Relaxed point defects in TiO2 (Pnma)

Each is one defect in a periodic cell, named by the atoms that it adds and removes. Nearby atoms may have rearranged, and its site needn't be the most stable one. Unless it was free, the lattice is the bulk crystal's, which may come from another functional.

One O vacancy (O47Ti24, charge +2), loosely relaxed in HSE06:
71
Lattice="0 0 9.7739 0 8.8784 4.8869 -9.4025 0 4.8869" pbc="T T T"
O -2.496 2.221 3.077
O -4.961 0.739 3.44
O -0.237 0.74 3.844
O -0.287 3.72 3.876
O -0.278 6.651 3.901
Ti -1.233 2.233 4.458
Ti -1.341 5.14 4.584
Ti -8.123 0.741 5.248
O -2.15 0.741 5.481
O -2.231 3.664 5.539
O -2.185 6.657 5.563
O -4.414 5.169 6.35
O -4.478 2.078 6.589
O -6.842 0.739 6.74
O -6.938 3.778 6.653
Ti -3.178 0.739 6.919
Ti -3.424 3.711 7.037
Ti -3.412 6.672 6.966
Ti -6.179 2.413 7.507
Ti -5.957 5.254 7.729
Ti -5.997 8.169 7.684
O -2.464 2.199 8.008
O -2.53 5.143 8.01
O -2.495 8.141 7.963
O -5.021 3.718 8.312
O -4.959 6.685 8.346
O -0.248 0.74 8.814
O -0.279 3.708 8.788
O -0.286 6.637 8.762
O -7.149 2.204 9.088
O -7.218 5.183 9.115
O -7.19 8.141 9.135
Ti -1.233 8.116 9.347
Ti -1.278 2.208 9.463
Ti -1.34 5.211 9.471
Ti -8.195 6.635 9.998
Ti -8.07 0.741 10.074
Ti -8.096 3.703 10.159
O -2.194 0.741 10.431
O -2.184 3.704 10.449
O -2.23 6.697 10.427
O -9.096 2.214 10.722
O -9.138 5.16 10.756
O -9.108 8.136 10.775
O -4.422 2.22 11.218
O -4.415 5.189 11.238
O -6.939 6.578 11.541
O -4.477 8.278 11.475
O -6.885 0.739 11.557
O -6.882 3.676 11.573
Ti -3.409 0.735 11.878
Ti -3.411 3.677 11.852
Ti -3.423 6.641 11.923
Ti -6.178 7.945 12.392
Ti -5.999 2.192 12.572
Ti -5.955 5.107 12.615
O -2.528 5.218 12.897
O -2.464 8.162 12.895
O -4.958 3.673 13.232
O -5.022 6.641 13.202
O -7.19 2.214 14.022
O -7.216 5.173 14.003
O -7.148 8.151 13.976
Ti -1.28 8.141 14.349
Ti -8.195 3.729 14.888
Ti -8.092 6.659 15.042
O -9.138 5.197 15.643
O -9.096 8.143 15.608
O -9.109 2.222 15.662
O -4.423 8.139 16.104
O -6.883 6.679 16.458

One O vacancy (O47Ti24, charge +1, atomic moments summing to 0.9 μB), loosely relaxed in HSE06:
71
Lattice="0 0 9.7739 0 8.8784 4.8869 -9.4025 0 4.8869" pbc="T T T"
O -2.486 2.23 3.073
O -4.96 0.748 3.451
O -0.228 0.742 3.845
O -0.254 3.727 3.849
O -0.265 6.659 3.887
Ti -1.223 2.261 4.449
Ti -1.346 5.127 4.578
Ti -8.116 0.73 5.251
O -2.139 0.764 5.481
O -2.185 3.678 5.502
O -2.173 6.66 5.546
O -4.458 5.231 6.339
O -4.55 1.983 6.619
O -6.947 3.791 6.644
O -6.876 0.721 6.749
Ti -3.185 0.749 6.919
Ti -3.426 6.622 6.948
Ti -3.401 3.618 7.061
Ti -6.189 2.417 7.502
Ti -5.92 5.257 7.691
Ti -5.985 8.17 7.673
O -2.507 5.221 8.014
O -2.501 8.161 7.98
O -2.481 2.118 8.065
O -5.051 3.714 8.319
O -4.958 6.702 8.354
O -0.241 0.741 8.817
O -0.293 3.704 8.788
O -0.279 6.654 8.77
O -7.15 2.196 9.094
O -7.209 5.189 9.111
O -7.187 8.151 9.132
Ti -1.244 8.134 9.342
Ti -1.364 5.223 9.442
Ti -1.271 2.197 9.495
Ti -8.182 6.629 9.971
Ti -8.07 0.746 10.073
Ti -8.081 3.713 10.14
O -2.192 3.71 10.442
O -2.23 6.703 10.437
O -2.178 0.729 10.453
O -9.088 2.224 10.72
O -9.127 5.162 10.747
O -9.107 8.129 10.768
O -4.424 2.22 11.223
O -4.421 5.181 11.237
O -6.939 6.578 11.543
O -4.482 8.242 11.465
O -6.883 0.749 11.561
O -6.878 3.678 11.569
Ti -3.409 0.721 11.886
Ti -3.412 3.68 11.852
Ti -3.426 6.655 11.915
Ti -6.178 7.946 12.391
Ti -5.997 2.192 12.573
Ti -5.946 5.105 12.616
O -2.523 5.209 12.89
O -2.47 8.141 12.894
O -4.956 3.673 13.243
O -5.028 6.631 13.214
O -7.192 2.217 14.021
O -7.226 5.177 13.997
O -7.144 8.153 13.984
Ti -1.279 8.136 14.344
Ti -8.2 3.739 14.883
Ti -8.105 6.669 15.043
O -9.13 5.204 15.643
O -9.097 8.155 15.62
O -9.108 2.225 15.667
O -4.431 8.156 16.107
O -6.891 6.696 16.463
